Relaxed structures from a DFT study of these cases:
- tricarbonyl(2,3-dimethylbutadiene)ruthenium adsorbed on a full inhibitor layer of acetic acid (bound by AcOH + NH2* → C2H3O2* + NH3; 4.3 per nm²) on amorphous Si3N4 with 4.3 NH2 and 4.3 NH per nm²
- the reaction Ru(dmbd)(CO)3 → RuC9H10O3(NH2)* (in which the surface's Si-N bond parts, with what it took from the surface in brackets; Ru(dmbd)(CO)3 = tricarbonyl(2,3-dimethylbutadiene)ruthenium) at a full inhibitor layer of acetic acid (bound by AcOH + NH2* → C2H3O2* + NH3; 4.3 per nm²) on amorphous Si3N4 with 4.3 NH2 and 4.3 NH per nm²
- the reaction [C2H3O2]* + Ru(dmbd)(CO)3 → [C2H3O2]Ru(dmbd)(CO)2* + CO (Ru(dmbd)(CO)3 = tricarbonyl(2,3-dimethylbutadiene)ruthenium) at a full inhibitor layer of acetic acid (bound by AcOH + NH2* → C2H3O2* + NH3; 4.3 per nm²) on amorphous Si3N4 with 4.3 NH2 and 4.3 NH per nm²
- the reaction Ru(dmbd)(CO)3 → Ru(dmbd)(CO)2* + CO (Ru(dmbd)(CO)3 = tricarbonyl(2,3-dimethylbutadiene)ruthenium) at a full inhibitor layer of acetic acid (bound by AcOH + NH2* → C2H3O2* + NH3; 4.3 per nm²) on amorphous Si3N4 with 4.3 NH2 and 4.3 NH per nm²
- tricarbonyl(2,3-dimethylbutadiene)ruthenium adsorbed on a full inhibitor layer of acetic acid (bound by AcOH + NH2* → C2H3O2* + NH3; 4.3 per nm²), less one molecule per cell, on amorphous Si3N4 with 4.3 NH2 and 4.3 NH per nm²
- the reaction Ru(dmbd)(CO)3 → RuC9H10O3(NH2)* (in which the surface's Si-N bond parts, with what it took from the surface in brackets; Ru(dmbd)(CO)3 = tricarbonyl(2,3-dimethylbutadiene)ruthenium) at a full inhibitor layer of acetic acid (bound by AcOH + NH2* → C2H3O2* + NH3; 4.3 per nm²), less one molecule per cell, on amorphous Si3N4 with 4.3 NH2 and 4.3 NH per nm²
- the reaction [C2H3O2]* + Ru(dmbd)(CO)3 → [C2H3O2]Ru(dmbd)(CO)2* + CO (Ru(dmbd)(CO)3 = tricarbonyl(2,3-dimethylbutadiene)ruthenium) at a full inhibitor layer of acetic acid (bound by AcOH + NH2* → C2H3O2* + NH3; 4.3 per nm²), less one molecule per cell, on amorphous Si3N4 with 4.3 NH2 and 4.3 NH per nm²
- the reaction Ru(dmbd)(CO)3 → Ru(dmbd)(CO)2* + CO (Ru(dmbd)(CO)3 = tricarbonyl(2,3-dimethylbutadiene)ruthenium) at a full inhibitor layer of acetic acid (bound by AcOH + NH2* → C2H3O2* + NH3; 4.3 per nm²), less one molecule per cell, on amorphous Si3N4 with 4.3 NH2 and 4.3 NH per nm²

They can include metastable forms and reference structures, such as a clean host or a free molecule. Learned potentials proposed many of the starting structures, and made any amorphous part.

A slab (C17H42N42O11RuSi31), relaxed in r2SCAN+rVV10 with the first 39 atoms held:
144
Lattice="10.7284 0 0 0.5929 10.8538 0 0 0 27.5" pbc="T T F"
H 2.188 4.547 6
H 5.754 2.33 6.18
H 10.494 4.261 6.169
H 3.997 7.335 6.398
H 6.981 8.052 6.417
H 3.483 2.948 6.589
H 6.258 10.457 6.727
H 5.228 4.859 6.786
Si 1.007 4.577 6.898
H 1.956 8.568 7.009
H 10.335 1.802 7.178
N 3.734 6.919 7.282
Si 5.192 1.868 7.478
N 3.711 2.662 7.536
N 8.811 6.255 7.483
H 2.967 10.382 7.474
N 5.474 0.144 7.553
H 8.732 0.884 7.605
H 11.187 8.916 7.608
N 0.959 6.191 7.706
Si 7.428 7.49 7.714
N 8.138 0.096 7.828
Si 4.791 5.75 7.882
Si 2.231 7.385 7.867
N 10.335 8.554 8.019
N 1.193 3.546 8.275
Si 10.277 6.88 8.401
N 3.258 10.443 8.433
Si 10.619 2.415 8.501
N 6.178 6.616 8.522
Si 6.697 0.455 8.707
N 6.376 2.136 8.839
Si 2.889 3.427 8.774
Si 9.291 9.658 8.783
Si 8.696 4.95 8.914
N 7.897 8.588 8.904
N 9.094 3.269 8.985
N 3.942 4.813 9.137
N 2.371 7.853 9.543
Si 2.249 0.793 9.618
N 0.529 1.141 9.581
Si 3.476 9.265 9.638
Si 7.487 3.033 9.846
N 9.803 5.957 9.789
N 7.274 4.743 9.889
N 3.092 2.249 9.975
N 4.97 8.645 10.027
Si 6.631 8.918 10.029
Si 6.419 6.199 10.208
N 7.112 10.525 10.34
N 9.656 10.492 10.326
Si 3.948 5.085 10.829
N 3.373 10.554 10.824
Si 10.509 0.284 10.935
Si 1.971 7.061 11.093
N 7.045 7.585 11.065
N 5.01 6.295 11.236
N 2.312 5.341 11.252
N 7.753 2.466 11.473
Si 10.037 5.747 11.457
Si 8.428 10.292 11.512
Si 3.686 2.446 11.584
N 4.694 3.779 11.6
Si 4.696 7.945 11.641
N 0.387 7.055 11.735
N 0.908 9.713 11.733
N 10.55 4.123 11.837
N 3.018 7.994 12.149
N 4.737 1.24 12.166
N 10.475 1.392 12.297
Si 9.405 2.8 12.322
Si 1.475 4.236 12.31
Si 4.342 10.71 12.277
Si 10.613 8.533 12.449
N 8.941 8.817 12.389
Si 6.44 1.687 12.503
N 2.235 2.697 12.508
H 4.933 4.078 12.544
N 8.739 6.013 12.537
Si 7.906 7.46 12.501
N 5.234 9.288 12.61
N 7.386 0.336 12.875
Si 2.128 9.346 12.882
Si 1.288 1.426 13.2
H 8.555 5.274 13.225
N 2.897 10.837 13.343
H 5.67 9.209 13.517
O 6.888 7.577 13.814
H 7.929 10.71 13.762
O 6.237 2.636 13.875
N 8.958 3.372 13.859
O 1.504 4.922 13.88
O 3.742 5.18 13.936
N 0.892 8.578 13.944
H 1.148 7.631 14.212
H 8.135 3.031 14.327
H 9.722 3.464 14.515
C 2.667 5.221 14.491
O 0.808 1.927 14.718
C 6.576 6.773 14.864
C 5.796 2.047 15.031
O 7.034 5.672 15.003
O 5.574 0.862 15.098
H 8.629 8.167 15.131
H 10.135 6.064 15.258
H 4.647 7.543 15.261
O 2.822 2.472 15.563
C 9.573 0.169 15.667
C 1.64 2.299 15.719
O 8.853 1.072 15.765
H 5.211 3.933 15.791
C 5.608 7.456 15.775
C 2.502 5.644 15.914
H 2.06 6.647 15.967
H 5.948 8.466 16.003
Ru 11.029 9.409 16.036
C 5.7 3.028 16.145
C 9.044 8.525 16.062
C 9.936 6.162 16.33
H 6.713 3.311 16.443
H 1.83 4.965 16.431
H 3.47 5.656 16.403
C 2.083 9.89 16.415
H 8.954 5.712 16.494
H 8.373 9.174 16.617
H 5.484 6.885 16.691
C 9.892 7.597 16.764
O 3.151 10.18 16.752
H 10.752 3.102 16.868
H 10.672 5.581 16.878
C 0.903 2.471 17.01
H 5.167 2.585 16.978
H 0.533 1.496 17.333
H 1.566 2.885 17.766
C 10.66 8.132 17.827
C 10.456 9.545 18.076
O 6.164 10.032 18.061
H 1.276 6.454 18.185
H 9.44 9.918 18.176
C 5.176 0.207 18.29
C 0.888 7.346 18.673
H 11.141 10.001 18.786
H 1.735 7.97 18.964
H 0.389 7.031 19.595

A slab (C16H42N42O10RuSi31), relaxed in r2SCAN+rVV10 with the first 39 atoms held:
142
Lattice="10.7284 0 0 0.5929 10.8538 0 0 0 27.5" pbc="T T F"
H 2.188 4.547 6
H 5.754 2.33 6.18
H 10.494 4.261 6.169
H 3.997 7.335 6.398
H 6.981 8.052 6.417
H 3.483 2.948 6.589
H 6.258 10.457 6.727
H 5.228 4.859 6.786
Si 1.007 4.577 6.898
H 1.956 8.568 7.009
H 10.335 1.802 7.178
N 3.734 6.919 7.282
Si 5.192 1.868 7.478
N 3.711 2.662 7.536
N 8.811 6.255 7.483
H 2.967 10.382 7.474
N 5.474 0.144 7.553
H 8.732 0.884 7.605
H 11.187 8.916 7.608
N 0.959 6.191 7.706
Si 7.428 7.49 7.714
N 8.138 0.096 7.828
Si 4.791 5.75 7.882
Si 2.231 7.385 7.867
N 10.335 8.554 8.019
N 1.193 3.546 8.275
Si 10.277 6.88 8.401
N 3.258 10.443 8.433
Si 10.619 2.415 8.501
N 6.178 6.616 8.522
Si 6.697 0.455 8.707
N 6.376 2.136 8.839
Si 2.889 3.427 8.774
Si 9.291 9.658 8.783
Si 8.696 4.95 8.914
N 7.897 8.588 8.904
N 9.094 3.269 8.985
N 3.942 4.813 9.137
N 2.371 7.853 9.543
Si 2.249 0.793 9.618
N 0.529 1.142 9.582
Si 3.475 9.265 9.638
Si 7.487 3.033 9.846
N 9.803 5.957 9.79
N 7.273 4.743 9.889
N 3.092 2.25 9.974
N 4.97 8.646 10.027
Si 6.631 8.918 10.029
Si 6.418 6.199 10.208
N 7.113 10.525 10.339
N 9.657 10.491 10.325
Si 3.948 5.085 10.829
N 3.373 10.553 10.825
Si 10.509 0.285 10.936
Si 1.971 7.062 11.093
N 7.045 7.585 11.066
N 5.01 6.296 11.236
N 2.312 5.341 11.252
N 7.752 2.469 11.474
Si 10.037 5.747 11.458
Si 8.43 10.289 11.51
Si 3.687 2.447 11.583
N 4.694 3.78 11.602
Si 4.696 7.945 11.641
N 0.387 7.056 11.736
N 0.907 9.714 11.734
N 10.55 4.124 11.837
N 3.018 7.995 12.149
N 4.738 1.24 12.162
N 10.475 1.393 12.298
Si 9.404 2.801 12.323
Si 1.475 4.237 12.309
Si 4.343 10.71 12.277
Si 10.613 8.533 12.449
N 8.941 8.815 12.389
Si 6.44 1.684 12.502
N 2.236 2.697 12.507
H 4.929 4.08 12.547
N 8.739 6.012 12.538
Si 7.905 7.458 12.503
N 5.235 9.288 12.611
N 7.391 0.335 12.871
Si 2.128 9.347 12.882
Si 1.29 1.428 13.2
H 8.557 5.272 13.225
N 2.898 10.837 13.343
H 5.669 9.213 13.519
O 6.89 7.577 13.819
H 7.928 10.706 13.756
O 6.237 2.614 13.889
N 8.954 3.373 13.859
O 1.504 4.924 13.879
O 3.743 5.185 13.938
N 0.891 8.58 13.945
H 1.147 7.634 14.216
H 8.117 3.047 14.314
H 9.711 3.445 14.525
C 2.667 5.226 14.491
O 0.815 1.93 14.719
C 6.566 6.772 14.865
C 5.805 1.987 15.028
O 7.001 5.661 14.997
O 5.567 0.804 15.055
H 8.609 8.194 15.144
H 10.133 6.087 15.253
H 4.653 7.579 15.276
O 2.833 2.483 15.552
C 9.579 0.18 15.664
C 1.653 2.306 15.714
O 8.861 1.085 15.757
C 5.614 7.467 15.786
H 5.208 3.828 15.886
C 2.498 5.653 15.913
H 2.063 6.658 15.962
H 5.973 8.47 16.022
Ru 11.03 9.42 16.032
C 9.037 8.547 16.07
C 5.737 2.924 16.182
C 9.924 6.182 16.323
H 6.754 3.222 16.448
H 1.821 4.98 16.429
H 3.465 5.661 16.405
C 2.077 9.919 16.423
H 8.939 5.736 16.475
H 8.38 9.206 16.63
H 5.479 6.888 16.694
C 9.885 7.614 16.764
O 3.124 10.244 16.791
H 10.783 3.13 16.874
H 10.653 5.594 16.873
H 5.249 2.434 17.019
C 0.922 2.48 17.009
H 0.534 1.51 17.327
H 1.594 2.877 17.766
C 10.66 8.144 17.825
C 10.467 9.559 18.075
H 1.26 6.454 18.183
H 9.455 9.941 18.183
C 0.884 7.351 18.67
H 11.159 10.008 18.783
H 1.737 7.968 18.955
H 0.384 7.045 19.595

A slab (C8H32N42O8Si31), relaxed in r2SCAN+rVV10 with the first 39 atoms held:
121
Lattice="10.7284 0 0 0.5929 10.8538 0 0 0 25" pbc="T T F"
H 2.188 4.547 6
H 5.754 2.33 6.18
H 10.494 4.261 6.169
H 3.997 7.335 6.398
H 6.981 8.052 6.418
H 3.483 2.948 6.589
H 6.258 10.457 6.727
H 5.228 4.859 6.786
Si 1.007 4.577 6.898
H 1.956 8.568 7.009
H 10.335 1.802 7.179
N 3.734 6.919 7.282
Si 5.192 1.868 7.478
N 3.711 2.662 7.536
N 8.811 6.255 7.483
H 2.967 10.382 7.474
N 5.474 0.144 7.553
H 8.732 0.884 7.606
H 11.187 8.916 7.608
N 0.959 6.191 7.706
Si 7.428 7.49 7.714
N 8.138 0.096 7.828
Si 4.791 5.75 7.882
Si 2.231 7.385 7.867
N 10.335 8.554 8.019
N 1.193 3.546 8.275
Si 10.277 6.88 8.401
N 3.258 10.443 8.433
Si 10.619 2.415 8.501
N 6.178 6.616 8.522
Si 6.697 0.455 8.707
N 6.376 2.136 8.839
Si 2.889 3.427 8.774
Si 9.291 9.658 8.783
Si 8.696 4.95 8.914
N 7.897 8.588 8.904
N 9.094 3.269 8.985
N 3.942 4.813 9.137
N 2.371 7.853 9.543
Si 2.26 0.795 9.616
N 0.54 1.139 9.562
Si 3.484 9.261 9.634
Si 7.492 3.035 9.837
N 9.797 5.962 9.787
N 7.27 4.743 9.881
N 3.079 2.266 9.999
N 4.979 8.634 10.023
Si 6.637 8.918 10.035
Si 6.421 6.197 10.212
N 7.104 10.53 10.341
N 9.643 10.516 10.314
Si 3.934 5.09 10.83
N 3.418 10.56 10.81
Si 10.518 0.27 10.898
Si 1.966 7.071 11.105
N 7.052 7.582 11.078
N 5.013 6.29 11.24
N 2.308 5.342 11.285
Si 10.041 5.739 11.444
N 7.756 2.484 11.466
Si 8.424 10.318 11.512
Si 3.666 2.454 11.616
N 4.657 3.797 11.638
Si 4.698 7.94 11.637
N 0.961 9.686 11.613
N 11.111 7.054 11.743
N 10.526 4.102 11.805
N 3.032 7.997 12.146
N 4.743 1.262 12.197
N 10.482 1.364 12.267
Si 9.401 2.763 12.33
Si 1.439 4.231 12.32
Si 4.376 10.707 12.26
Si 10.642 8.568 12.427
N 8.962 8.848 12.368
Si 6.45 1.731 12.505
N 8.717 5.996 12.502
Si 7.945 7.487 12.494
N 2.225 2.703 12.573
H 4.905 4.103 12.576
N 5.264 9.279 12.605
Si 2.135 9.365 12.845
N 7.354 0.351 12.872
Si 1.269 1.389 13.19
N 2.932 10.841 13.316
H 8.791 5.521 13.397
H 5.679 9.18 13.519
O 6.223 2.778 13.813
H 7.989 10.78 13.784
N 8.948 3.032 13.939
O 1.314 4.924 13.869
O 6.998 7.568 13.884
N 0.864 8.797 13.872
H 8.187 3.648 14.17
O 3.508 5.173 14.285
C 2.347 5.294 14.63
H 0.964 8.118 14.611
O 0.713 1.795 14.697
H 9.638 2.977 14.674
C 5.973 2.271 15.041
C 6.997 6.806 14.999
O 5.811 1.087 15.235
H 3.279 2.521 15.151
O 7.823 5.953 15.225
H 4.923 6.884 15.37
H 2.979 0.925 15.793
C 1.298 2.245 15.831
H 5.21 4.103 15.794
H 0.954 6.323 15.902
C 5.848 7.151 15.89
C 2.763 1.982 15.951
C 1.917 5.817 15.966
C 5.927 3.333 16.089
H 5.83 8.225 16.083
H 6.902 3.82 16.157
H 2.682 6.465 16.389
O 0.626 2.82 16.648
H 1.765 4.962 16.63
H 5.917 6.599 16.824
H 3.127 2.312 16.919
H 5.66 2.898 17.047

A slab (C8H32N42O8Si31), relaxed in r2SCAN+rVV10 with the first 39 atoms held:
121
Lattice="10.7284 0 0 0.5929 10.8538 0 0 0 25" pbc="T T F"
H 2.188 4.547 6
H 5.754 2.33 6.18
H 10.494 4.261 6.169
H 3.997 7.335 6.398
H 6.981 8.052 6.418
H 3.483 2.948 6.589
H 6.258 10.457 6.727
H 5.228 4.859 6.786
Si 1.007 4.577 6.898
H 1.956 8.568 7.009
H 10.335 1.802 7.179
N 3.734 6.919 7.282
Si 5.192 1.868 7.478
N 3.711 2.662 7.536
N 8.811 6.255 7.483
H 2.967 10.382 7.474
N 5.474 0.144 7.553
H 8.732 0.884 7.606
H 11.187 8.916 7.608
N 0.959 6.191 7.706
Si 7.428 7.49 7.714
N 8.138 0.096 7.828
Si 4.791 5.75 7.882
Si 2.231 7.385 7.867
N 10.335 8.554 8.019
N 1.193 3.546 8.275
Si 10.277 6.88 8.401
N 3.258 10.443 8.433
Si 10.619 2.415 8.501
N 6.178 6.616 8.522
Si 6.697 0.455 8.707
N 6.376 2.136 8.839
Si 2.889 3.427 8.774
Si 9.291 9.658 8.783
Si 8.696 4.95 8.914
N 7.897 8.588 8.904
N 9.094 3.269 8.985
N 3.942 4.813 9.137
N 2.371 7.853 9.543
Si 2.258 0.796 9.614
N 0.537 1.14 9.564
Si 3.481 9.261 9.635
Si 7.493 3.033 9.836
N 9.801 5.959 9.784
N 7.271 4.74 9.884
N 3.079 2.265 9.995
N 4.978 8.642 10.027
Si 6.638 8.917 10.036
Si 6.422 6.199 10.214
N 7.106 10.53 10.344
N 9.644 10.516 10.317
Si 3.933 5.092 10.828
N 3.409 10.56 10.808
Si 10.519 0.27 10.903
Si 1.962 7.073 11.106
N 7.044 7.587 11.081
N 5.01 6.291 11.236
N 2.305 5.344 11.279
Si 10.031 5.75 11.448
N 7.758 2.463 11.463
Si 8.427 10.319 11.514
Si 3.661 2.456 11.612
N 4.657 3.797 11.638
Si 4.701 7.941 11.638
N 0.953 9.687 11.625
N 11.104 7.061 11.74
N 10.526 4.108 11.804
N 3.031 7.996 12.149
N 4.739 1.259 12.18
N 10.476 1.369 12.271
Si 9.414 2.786 12.31
Si 1.441 4.234 12.317
Si 4.367 10.707 12.254
Si 10.632 8.567 12.438
N 8.949 8.846 12.378
Si 6.44 1.718 12.484
N 8.712 6 12.5
Si 7.93 7.48 12.509
N 2.22 2.701 12.565
H 4.894 4.109 12.577
N 5.268 9.285 12.604
Si 2.13 9.361 12.85
N 7.386 0.374 12.892
Si 1.268 1.392 13.197
H 8.635 5.333 13.268
N 2.93 10.839 13.312
H 5.578 9.157 13.557
H 7.837 10.687 13.733
O 6.248 2.735 13.824
N 9.01 3.31 13.887
O 1.3 4.953 13.851
O 6.932 7.529 13.858
N 0.859 8.792 13.883
O 3.497 5.154 14.241
H 8.336 2.803 14.435
H 9.81 3.547 14.463
C 2.344 5.333 14.588
H 0.946 8.091 14.603
O 0.787 1.808 14.72
C 5.762 2.242 14.986
O 5.515 1.066 15.142
C 7.129 6.965 15.078
O 8.167 6.455 15.409
H 5.072 6.56 15.41
H 4.82 4.002 15.673
H 3.093 0.616 15.883
C 1.458 1.96 15.892
C 1.966 5.999 15.875
H 0.893 6.161 15.95
C 5.895 7.071 15.918
C 5.591 3.307 16.017
H 2.516 6.938 15.966
H 5.616 8.122 16.029
H 6.515 3.882 16.113
H 2.141 10.699 16.203
C 2.142 0.734 16.409
O 1.437 3.022 16.459
H 2.273 5.348 16.694
H 6.069 6.631 16.896
H 5.308 2.867 16.968
H 2.333 0.851 17.472

A slab (C17H42N42O11RuSi31), relaxed in r2SCAN+rVV10 with the first 39 atoms held:
144
Lattice="10.7284 0 0 0.5929 10.8538 0 0 0 27.5" pbc="T T F"
H 2.188 4.547 6
H 5.754 2.33 6.18
H 10.494 4.261 6.169
H 3.997 7.335 6.398
H 6.981 8.052 6.417
H 3.483 2.948 6.589
H 6.258 10.457 6.727
H 5.228 4.859 6.786
Si 1.007 4.577 6.898
H 1.956 8.568 7.009
H 10.335 1.802 7.178
N 3.734 6.919 7.282
Si 5.192 1.868 7.478
N 3.711 2.662 7.536
N 8.811 6.255 7.483
H 2.967 10.382 7.474
N 5.474 0.144 7.553
H 8.732 0.884 7.605
H 11.187 8.916 7.608
N 0.959 6.191 7.706
Si 7.428 7.49 7.714
N 8.138 0.096 7.828
Si 4.791 5.75 7.882
Si 2.231 7.385 7.867
N 10.335 8.554 8.019
N 1.193 3.546 8.275
Si 10.277 6.88 8.401
N 3.258 10.443 8.433
Si 10.619 2.415 8.501
N 6.178 6.616 8.522
Si 6.697 0.455 8.707
N 6.376 2.136 8.839
Si 2.889 3.427 8.774
Si 9.291 9.658 8.783
Si 8.696 4.95 8.914
N 7.897 8.588 8.904
N 9.094 3.269 8.985
N 3.942 4.813 9.137
N 2.371 7.853 9.543
Si 2.238 0.796 9.616
N 0.525 1.12 9.592
Si 3.471 9.263 9.627
Si 7.491 3.036 9.84
N 9.796 5.973 9.792
N 7.267 4.743 9.877
N 3.072 2.263 9.995
N 4.974 8.669 10.004
Si 6.633 8.92 10.018
Si 6.399 6.188 10.203
N 9.715 10.446 10.34
N 7.132 10.53 10.321
Si 3.917 5.102 10.826
N 3.346 10.542 10.818
Si 10.539 0.251 11.002
Si 1.969 7.097 11.116
N 6.975 7.583 11.075
N 4.984 6.303 11.217
N 2.298 5.376 11.278
N 7.768 2.488 11.469
Si 10.035 5.754 11.456
Si 8.432 10.295 11.485
Si 3.683 2.482 11.6
N 4.672 3.824 11.63
Si 4.732 7.957 11.619
N 10.548 4.13 11.806
N 11.113 7.079 11.755
N 0.868 9.705 12.034
N 4.784 1.277 12.102
N 3.044 8.03 12.129
Si 4.4 10.75 12.217
N 10.515 1.421 12.282
Si 9.423 2.811 12.332
Si 1.454 4.276 12.339
N 8.862 8.808 12.276
Si 6.475 1.706 12.486
N 8.707 6.009 12.503
Si 7.865 7.457 12.5
Si 10.501 8.484 12.501
N 2.259 2.757 12.573
H 4.883 4.136 12.578
N 5.25 9.313 12.592
N 7.409 0.346 12.852
Si 2.283 9.397 12.951
Si 1.314 1.455 13.201
N 2.422 0.095 13.289
H 8.626 5.353 13.283
H 5.731 9.253 13.477
H 7.966 10.719 13.738
O 6.247 2.623 13.884
N 8.975 3.281 13.892
O 1.354 4.949 13.889
O 6.923 7.598 13.866
H 8.017 3.261 14.199
O 3.574 5.113 14.182
O 10.546 8.247 14.162
C 2.446 5.216 14.628
N 1.856 8.976 14.623
O 0.725 1.81 14.701
H 9.613 3.116 14.659
O 6.953 5.567 14.838
C 6.527 6.688 14.802
O 5.566 0.818 15.044
C 5.881 1.986 15.031
C 0.622 8.73 15.099
H 4.534 7.238 15.177
H 3.214 2.672 15.307
H 2.461 9.402 15.314
C 5.489 7.264 15.711
H 3.001 1.035 15.886
C 1.23 2.235 15.891
O 8.664 0.928 16.043
H 5.392 3.805 16.015
C 2.115 5.625 16.021
H 1.556 6.564 16.011
H 5.717 8.297 15.97
H 7.942 8.765 16.022
C 2.702 2.068 16.063
C 5.941 2.884 16.217
C 9.276 0.006 16.37
H 6.98 3.176 16.384
H 8.834 7.215 16.375
H 1.46 4.885 16.483
H 3.023 5.746 16.604
H 5.405 6.654 16.606
C 8.677 8.256 16.637
O 0.482 2.723 16.694
Ru 10.617 9.219 16.939
H 2.994 2.383 17.06
H 5.558 2.365 17.091
H 10.344 6.514 17.474
C 1.496 9.937 17.6
H 7.278 10.227 17.749
C 8.749 8.693 18.01
O 2.503 10.36 17.989
C 10.752 7.329 18.064
H 0.937 7.068 18.591
C 7.735 9.654 18.558
C 9.853 8.214 18.766
H 6.934 9.098 19.057
H 8.154 10.353 19.28
C 10.107 8.613 20.188
H 11.17 8.535 20.419
H 9.783 9.628 20.411
H 9.578 7.934 20.865

A slab (C17H42N42O11RuSi31), relaxed in r2SCAN+rVV10 with the first 39 atoms held:
144
Lattice="10.7284 0 0 0.5929 10.8538 0 0 0 27.5" pbc="T T F"
H 2.188 4.547 6
H 5.754 2.33 6.18
H 10.494 4.261 6.169
H 3.997 7.335 6.398
H 6.981 8.052 6.417
H 3.483 2.948 6.589
H 6.258 10.457 6.727
H 5.228 4.859 6.786
Si 1.007 4.577 6.898
H 1.956 8.568 7.009
H 10.335 1.802 7.178
N 3.734 6.919 7.282
Si 5.192 1.868 7.478
N 3.711 2.662 7.536
N 8.811 6.255 7.483
H 2.967 10.382 7.474
N 5.474 0.144 7.553
H 8.732 0.884 7.605
H 11.187 8.916 7.608
N 0.959 6.191 7.706
Si 7.428 7.49 7.714
N 8.138 0.096 7.828
Si 4.791 5.75 7.882
Si 2.231 7.385 7.867
N 10.335 8.554 8.019
N 1.193 3.546 8.275
Si 10.277 6.88 8.401
N 3.258 10.443 8.433
Si 10.619 2.415 8.501
N 6.178 6.616 8.522
Si 6.697 0.455 8.707
N 6.376 2.136 8.839
Si 2.889 3.427 8.774
Si 9.291 9.658 8.783
Si 8.696 4.95 8.914
N 7.897 8.588 8.904
N 9.094 3.269 8.985
N 3.942 4.813 9.137
N 2.371 7.853 9.543
Si 2.238 0.797 9.615
N 0.525 1.12 9.591
Si 3.47 9.263 9.628
Si 7.491 3.036 9.841
N 9.797 5.972 9.791
N 7.267 4.743 9.878
N 3.071 2.264 9.995
N 4.974 8.67 10.003
Si 6.633 8.921 10.018
Si 6.399 6.188 10.204
N 9.716 10.446 10.339
N 7.133 10.53 10.32
Si 3.917 5.102 10.826
N 3.345 10.543 10.818
Si 10.54 0.251 11.001
Si 1.97 7.098 11.117
N 6.972 7.586 11.077
N 4.983 6.303 11.216
N 2.299 5.376 11.279
N 7.768 2.485 11.468
Si 10.034 5.756 11.457
Si 8.433 10.294 11.484
Si 3.683 2.482 11.6
N 4.672 3.824 11.631
Si 4.734 7.958 11.619
N 10.549 4.132 11.808
N 11.114 7.079 11.754
N 0.868 9.706 12.034
N 4.783 1.277 12.1
N 3.045 8.031 12.129
Si 4.399 10.751 12.217
N 10.514 1.422 12.279
Si 9.423 2.814 12.329
Si 1.455 4.277 12.339
N 8.863 8.807 12.274
Si 6.474 1.703 12.484
N 8.708 6.012 12.503
Si 7.864 7.457 12.501
Si 10.502 8.485 12.501
N 2.259 2.757 12.573
H 4.885 4.137 12.578
N 5.249 9.315 12.592
N 7.41 0.344 12.852
Si 2.283 9.398 12.951
Si 1.312 1.456 13.2
N 2.421 0.097 13.288
H 8.608 5.334 13.264
H 5.738 9.258 13.473
H 7.969 10.717 13.739
O 6.254 2.614 13.886
N 8.972 3.314 13.881
O 1.351 4.949 13.89
O 6.923 7.605 13.866
H 8.033 3.203 14.224
O 3.569 5.118 14.184
O 10.547 8.247 14.161
H 9.647 3.242 14.631
C 2.442 5.221 14.629
N 1.856 8.978 14.624
O 0.72 1.816 14.697
O 6.918 5.566 14.824
C 6.508 6.694 14.794
O 5.549 0.814 15.042
C 5.876 1.979 15.032
C 0.622 8.734 15.098
H 4.521 7.268 15.167
H 3.208 2.683 15.337
H 2.459 9.406 15.315
C 5.476 7.28 15.703
H 2.981 1.039 15.89
C 1.216 2.25 15.886
O 8.65 0.929 16.009
H 5.408 3.805 16.012
C 2.109 5.635 16.02
H 1.558 6.579 16.008
H 5.715 8.309 15.966
H 7.948 8.738 16.005
C 2.684 2.071 16.077
C 5.942 2.877 16.218
C 9.261 0.011 16.35
H 6.985 3.153 16.389
H 8.85 7.2 16.382
H 1.447 4.901 16.482
H 3.016 5.751 16.606
H 5.383 6.668 16.596
C 8.681 8.243 16.631
O 0.464 2.757 16.674
Ru 10.607 9.23 16.933
H 2.965 2.372 17.082
H 5.55 2.364 17.091
H 10.355 6.526 17.506
C 1.471 9.968 17.612
H 7.265 10.222 17.708
C 8.74 8.697 17.999
O 2.468 10.393 18.023
C 10.756 7.356 18.077
C 7.712 9.655 18.527
H 0.944 7.114 18.609
C 9.846 8.242 18.766
H 6.904 9.099 19.016
H 8.118 10.359 19.252
C 10.09 8.659 20.185
H 11.154 8.605 20.416
H 9.746 9.67 20.397
H 9.573 7.977 20.869
